Relaxed structures: amorphous Fe55B25Co13Ta7

A learned potential made each cell by melting and quenching, and DFT then relaxed it at 0 K.

A cell of the glass, with its volume free (B24Co13Fe54Ta7), relaxed in r2SCAN:
98
Lattice="10.1045 0 0 0 10.1045 0 0 0 10.1045" pbc="T T T"
Co 8.8 7.21 0.086
Fe 5.842 8.097 0.111
Fe 2.368 5.522 0.234
Co 4.366 0.212 0.267
Fe 8.134 9.759 0.302
Fe 3.209 7.853 0.455
Co 0.54 8.864 0.544
B 2.725 3.585 0.653
Fe 6.311 1.808 0.761
Fe 8.763 2.25 0.82
Fe 7.002 5.866 0.781
Fe 2.222 0.209 1.058
Ta 9.757 4.583 1.16
Fe 1.166 2.427 1.347
B 6.004 3.873 1.267
B 6.209 9.825 1.268
Fe 4.279 4.912 1.549
Fe 0.846 6.865 1.554
B 5.073 6.85 1.693
Fe 3.73 2.099 1.753
B 9.077 8.438 1.896
Fe 10.013 0.453 1.998
Fe 6.972 7.988 2.121
B 2.38 8.638 2.292
Fe 4.446 8.872 2.297
B 5.313 0.728 2.391
Fe 7.716 3.634 2.402
Fe 3.018 6.653 2.741
Ta 7.678 0.891 2.796
Fe 2.325 3.996 2.818
Co 8.746 6.46 2.758
Fe 5.543 2.789 3.04
Fe 6.336 5.517 3
Fe 0.648 8.532 3.273
Ta 2.155 0.898 3.458
Fe 10.028 2.694 3.463
Fe 0.69 5.663 3.797
Co 8.483 8.619 3.976
Fe 6.186 9.291 3.968
Fe 4.394 4.657 4.132
B 7.03 7.164 4.127
B 3.62 2.714 4.177
Co 5.007 7.12 4.162
Fe 4.545 0.858 4.344
B 6.654 3.945 4.269
Co 8.7 4.49 4.44
Co 2.992 8.603 4.363
Fe 9.769 0.353 4.554
Fe 7.765 2.38 4.989
B 7.777 0.25 5.061
Fe 1.984 3.713 5.23
Fe 2.762 6.047 5.23
B 1.437 9.549 5.186
Fe 8.582 6.555 5.383
Fe 0.558 7.656 5.441
B 4.818 9.196 5.456
Co 5.471 2.869 5.572
B 9.895 3.21 5.634
Fe 1.267 1.548 5.748
Fe 6.487 5.367 5.716
B 4.063 7.743 5.858
B 4.058 4.361 6.113
Co 6.437 7.874 6.106
Fe 6.152 0.565 6.259
Fe 8.532 8.956 6.348
Fe 0.466 5.303 6.354
Fe 3.144 10.064 6.362
Fe 9.03 1.375 6.623
Fe 3.447 2.344 6.772
Fe 4.593 6.215 6.995
Co 2.389 7.68 6.953
Fe 0.634 9.493 7.145
Fe 8.443 4.176 7.167
Fe 0.729 3.005 7.544
B 1.885 1.134 7.64
Fe 5.602 4.025 7.665
Fe 9.133 6.959 7.72
Ta 2.698 4.67 7.914
Ta 4.757 8.683 7.977
B 8.824 10.057 8.121
Co 4.912 1.192 8.247
Co 6.85 6.241 8.239
Fe 7.361 8.626 8.386
Ta 7.415 1.767 8.49
B 3.247 6.875 8.636
Fe 0.325 5.253 8.816
Fe 2.502 9.626 8.804
Fe 1.197 7.402 8.902
B 9.597 8.775 8.915
B 9.294 3.444 9.127
B 8.481 5.329 9.201
Ta 0.227 1.085 9.323
Fe 2.643 2.033 9.338
Fe 4.884 5.922 9.498
B 6.18 10.092 9.502
B 1.123 3.549 9.631
Fe 4.646 3.278 9.738
Fe 7.166 3.9 9.664

A cell of the glass, with its volume free (B26Co13Fe56Ta7), relaxed in r2SCAN:
102
Lattice="10.1932 0 0 0 10.1932 0 0 0 10.1932" pbc="T T T"
Fe 0.58 3.132 0.218
Fe 7.103 1.73 0.369
Fe 8.512 7.309 0.717
Fe 3.407 10.03 0.795
Fe 6.026 8.054 0.869
Fe 0.857 10.184 0.905
Co 9.889 5.481 1.04
Fe 3.324 7.44 1.164
Fe 7.038 5.562 1.324
Fe 8.418 3.489 1.422
B 2.494 3.945 1.431
Co 2.204 1.938 1.507
Fe 4.706 1.989 1.472
Fe 0.65 7.648 1.544
B 6.381 3.359 1.756
B 5.064 6.466 1.825
Ta 8.384 9.605 1.802
Co 4.619 4.5 1.851
Co 5.945 10.16 1.938
Fe 9.805 1.608 2.099
B 2.213 8.974 2.062
Fe 2.121 5.716 2.258
Fe 0.644 3.852 2.656
B 8.929 4.967 2.724
Fe 7.231 1.707 2.868
Fe 4.391 8.836 2.884
B 0.293 6.049 3.09
Fe 8.67 7.079 3.055
Co 2.769 0.392 3.294
B 5.466 3.06 3.305
Fe 0.537 9.619 3.258
Fe 6.33 7.129 3.372
Co 3.989 6.248 3.52
Ta 3.064 3.184 3.644
Fe 6.995 4.648 3.574
B 8.937 0.553 3.853
Fe 2.364 7.987 3.896
Fe 8.918 3.006 3.964
B 4.882 4.555 4.011
B 8.972 8.888 3.985
Fe 5.043 1.15 4.116
Fe 0.782 1.645 4.387
Ta 6.818 9.59 4.424
B 6.822 2.752 4.516
Co 1.707 5.479 4.611
B 4.746 7.705 4.607
B 0.637 3.72 4.74
Fe 9.375 5.262 4.687
Fe 0.301 7.513 4.991
B 1.708 9.926 5.032
B 3.65 4.824 5.249
Co 3.889 9.33 5.374
Fe 5.619 5.819 5.515
Fe 8.122 7.562 5.522
Fe 3.145 1.236 5.634
Fe 7.997 1.451 5.555
Fe 9.799 9.826 5.654
Co 7.585 4.114 5.877
Fe 3.326 6.845 5.892
Ta 5.121 3.056 5.958
Fe 2.183 3.478 6.074
B 0.578 4.853 6.197
Fe 5.829 8.093 6.266
Fe 9.69 3.106 6.45
Fe 1.799 8.751 6.728
Fe 5.525 0.423 6.872
Fe 1.159 1.195 6.898
B 7.049 6.407 6.971
B 9.779 7.992 6.977
Fe 9.1 5.801 7.075
Fe 7.866 9.719 7.108
B 9.297 1.094 7.279
Fe 1.396 6.426 7.344
Ta 3.778 4.821 7.733
B 5.425 6.473 7.69
B 8.135 7.693 7.703
Fe 3.213 2.243 7.803
Fe 6.406 4.579 7.78
Co 7.662 2.26 7.85
Fe 3.565 7.494 8.119
Fe 1.047 4.046 8.151
Fe 3.483 9.994 8.192
Fe 0.129 9.589 8.265
B 9.995 2.321 8.384
Fe 5.858 8.409 8.536
Fe 5.403 2.211 8.603
B 6.965 0.552 8.668
Fe 9.93 7.056 9.015
Fe 7.237 6.42 9.122
Ta 8.716 4.208 9.184
Co 1.669 1.324 9.318
Co 7.905 9.013 9.42
Fe 1.876 8.543 9.625
Fe 9.14 0.937 9.672
B 3.69 1.474 9.767
Fe 4.877 6.147 9.846
B 4.189 8.517 9.784
Fe 5.397 0.126 9.851
Co 3.451 3.488 9.938
Ta 1.99 5.715 9.942
Fe 6.075 3.946 10.009
B 9.838 8.838 10.189

A cell of the glass, with its volume free (B24Co13Fe54Ta7), relaxed in r2SCAN:
98
Lattice="10.0931 0 0 0 10.0931 0 0 0 10.0931" pbc="T T T"
Fe 5.393 9.633 0.024
Fe 3.648 1.577 0.124
Fe 3.806 7.441 0.074
Co 6.058 1.871 0.165
Fe 8.852 6.062 0.159
Fe 1.767 8.595 0.284
Fe 9.757 0.007 0.421
Fe 8.477 2.054 0.733
Fe 5.361 5.701 0.758
Fe 1.306 6.117 0.948
Fe 8.309 8.218 0.866
Fe 2.695 3.678 1.017
Fe 7.259 4.207 1.106
Fe 0.053 3.845 1.457
B 7.214 6.517 1.477
Fe 3.603 9.601 1.533
Fe 7.195 0.054 1.617
B 5.177 0.954 1.743
Fe 5.678 7.99 1.735
Co 1.483 0.496 1.903
B 2.514 7.852 2.003
Fe 3.44 5.925 2.099
Fe 0.259 8.045 2.101
B 1.38 2.445 2.269
B 9.004 9.606 2.428
B 8.46 3.274 2.546
Ta 4.875 3.763 2.544
Fe 9.49 1.448 2.8
Fe 6.774 2.004 2.782
Ta 9.043 5.659 2.829
Fe 3.527 1.708 2.859
Fe 1.776 4.363 3.185
Co 5.985 6.069 3.161
Fe 7.658 8.056 3.2
Co 1.607 6.879 3.54
Fe 4.149 7.757 3.593
Co 5.232 10.059 3.702
Fe 2.592 9.502 3.839
Co 7.209 4.126 3.879
Fe 7.724 0.166 4.244
Fe 1.608 1.654 4.226
Fe 9.889 3.37 4.162
B 9.667 7.443 4.202
Fe 0.146 9.441 4.165
Fe 3.436 5.446 4.626
B 5.39 4.526 4.748
B 3.601 0.998 4.916
B 9.88 1.209 4.949
Fe 5.497 2.234 4.924
Co 3.334 3.117 5.073
B 8.644 4.733 5.09
Co 7.948 6.557 5.065
B 8.511 8.509 5.12
B 1.467 3.831 5.229
Fe 0.504 5.745 5.213
Fe 5.461 6.709 5.409
Fe 2.661 7.517 5.624
Ta 8.06 2.375 5.684
Fe 4.404 9.279 5.878
Fe 6.858 4.594 6.222
Fe 1.885 9.958 6.213
Co 10.015 7.812 6.311
Fe 6.325 0.48 6.385
Fe 9.086 10.064 6.447
Fe 1.09 2.219 6.627
Fe 9.663 4.162 6.739
Fe 7.087 8.265 6.703
Co 2.058 4.84 6.829
Ta 4.502 4.435 7.007
Fe 3.875 1.608 7.07
B 6.152 6.2 7.38
Fe 8.352 6.114 7.503
Fe 4.384 7.44 7.531
Fe 6.143 2.525 7.678
B 7.945 3.589 7.7
B 5.557 9.231 7.965
Fe 9.251 1.946 8.125
Ta 1.837 7.643 8.099
B 0.844 3.726 8.202
Fe 0.6 9.984 8.296
B 2.206 1.224 8.368
B 5.279 0.827 8.471
Co 0.398 5.811 8.474
Co 9.069 8.182 8.494
Co 2.68 3.161 8.561
Fe 3.461 9.626 8.613
Ta 7.585 0.184 8.81
Fe 6.776 4.816 8.824
B 4.97 5.877 8.804
B 7.466 2.831 9.236
Fe 2.959 5.426 9.187
Fe 9.184 3.982 9.343
Ta 6.58 7.467 9.286
Fe 4.862 3.73 9.656
B 1.187 4.333 9.805
B 1.911 0.358 9.921
Fe 0.911 2.159 9.959
B 0.101 7.64 10.001

A cell of the glass, with its volume free (B26Co13Fe56Ta7), relaxed in r2SCAN:
102
Lattice="10.2049 0 0 0 10.2049 0 0 0 10.2049" pbc="T T T"
Fe 1.261 3.663 0.194
Fe 8.802 3.945 0.341
Fe 0.251 5.898 0.286
Fe 1.347 7.963 0.287
Fe 6.054 8.159 0.337
B 6.325 1.158 0.581
Fe 6.433 3.456 0.625
B 1.243 0.953 0.883
Fe 8.723 7.655 1.107
Fe 3.923 7.601 1.324
Fe 9.726 1.871 1.434
Fe 3.961 4.208 1.357
Fe 7.826 9.988 1.367
B 8.774 5.646 1.517
Fe 2.798 9.948 1.493
Fe 4.738 1.947 1.71
Ta 6.356 5.89 1.766
Fe 0.136 9.38 1.814
Fe 2.264 5.84 1.865
Fe 2.18 2.47 2.169
B 2.068 8.08 2.233
Fe 7.41 1.965 2.306
Fe 0.314 4.48 2.326
Fe 5.401 9.892 2.304
B 1.085 0.848 2.689
Fe 0.179 7.068 2.776
Co 8.157 4.178 2.866
B 8.33 6.389 3.035
Fe 7.496 8.408 3.221
B 3.604 8.911 3.233
B 3.921 3.085 3.289
Co 5.237 7.592 3.259
B 7.125 0.291 3.53
Fe 5.928 3.779 3.472
Fe 9.247 0.365 3.584
Fe 3.437 0.8 3.62
Fe 9.881 2.653 3.662
Fe 4.225 5.414 3.73
Co 1.534 9.328 3.747
B 1.351 5.686 3.803
B 9.825 8.679 3.874
Co 2.024 3.769 4.006
Co 2.798 7.181 3.956
Fe 5.626 1.609 4.213
Co 6.893 6.058 4.436
Fe 9.567 5.308 4.553
Fe 1.467 1.448 4.719
Fe 5.284 9.526 4.784
Fe 7.84 2.229 4.964
Fe 8.692 7.584 5.114
Fe 4.066 3.476 5.309
Fe 0.88 7.346 5.281
B 9.702 1.305 5.417
B 7.622 4.302 5.415
Fe 7.623 9.938 5.467
B 6.179 3.233 5.692
Fe 4.851 7.086 5.689
B 6.702 8.059 5.655
Fe 1.815 5.19 5.754
Fe 10.191 9.557 5.785
Ta 2.748 9.187 6.018
Fe 4.023 1.22 6.146
B 2.133 3.129 6.134
B 2.835 6.868 6.052
Ta 9.925 3.445 6.254
Co 5.962 5.147 6.639
Co 6.272 1.294 6.723
B 0.103 5.808 6.692
Fe 8.271 5.929 6.707
B 9.893 7.664 6.915
Fe 1.322 1.378 7.005
B 5.212 3.223 7.155
Fe 3.679 5.169 7.228
B 6.477 7.046 7.157
Ta 8.855 0.951 7.535
B 3.637 7.422 7.453
Fe 8.048 8.539 7.472
Ta 5.367 9.13 7.475
Co 3.406 2.811 7.802
Fe 1.572 6.874 7.827
Ta 7.474 3.474 7.861
Fe 0.852 9.312 8.022
Fe 1.508 4.177 8.053
Fe 3.115 0.478 8.275
Co 9.65 5.007 8.51
B 9.635 2.99 8.656
Co 5.042 6.761 8.804
Fe 5.519 1.856 8.904
Fe 9.61 7.44 8.918
Fe 5.108 4.366 9.104
Fe 6.972 10.14 9.133
Co 0.692 1.54 9.203
Ta 7.4 6.054 9.234
Fe 3.234 8.499 9.159
B 3.131 3.905 9.483
B 7.914 8.455 9.63
Fe 2.88 5.922 9.687
Fe 9.583 9.794 9.817
B 1.77 10.041 9.823
Fe 8.1 1.811 9.888
Fe 3.01 1.903 10.152
Co 4.683 10.128 10.192
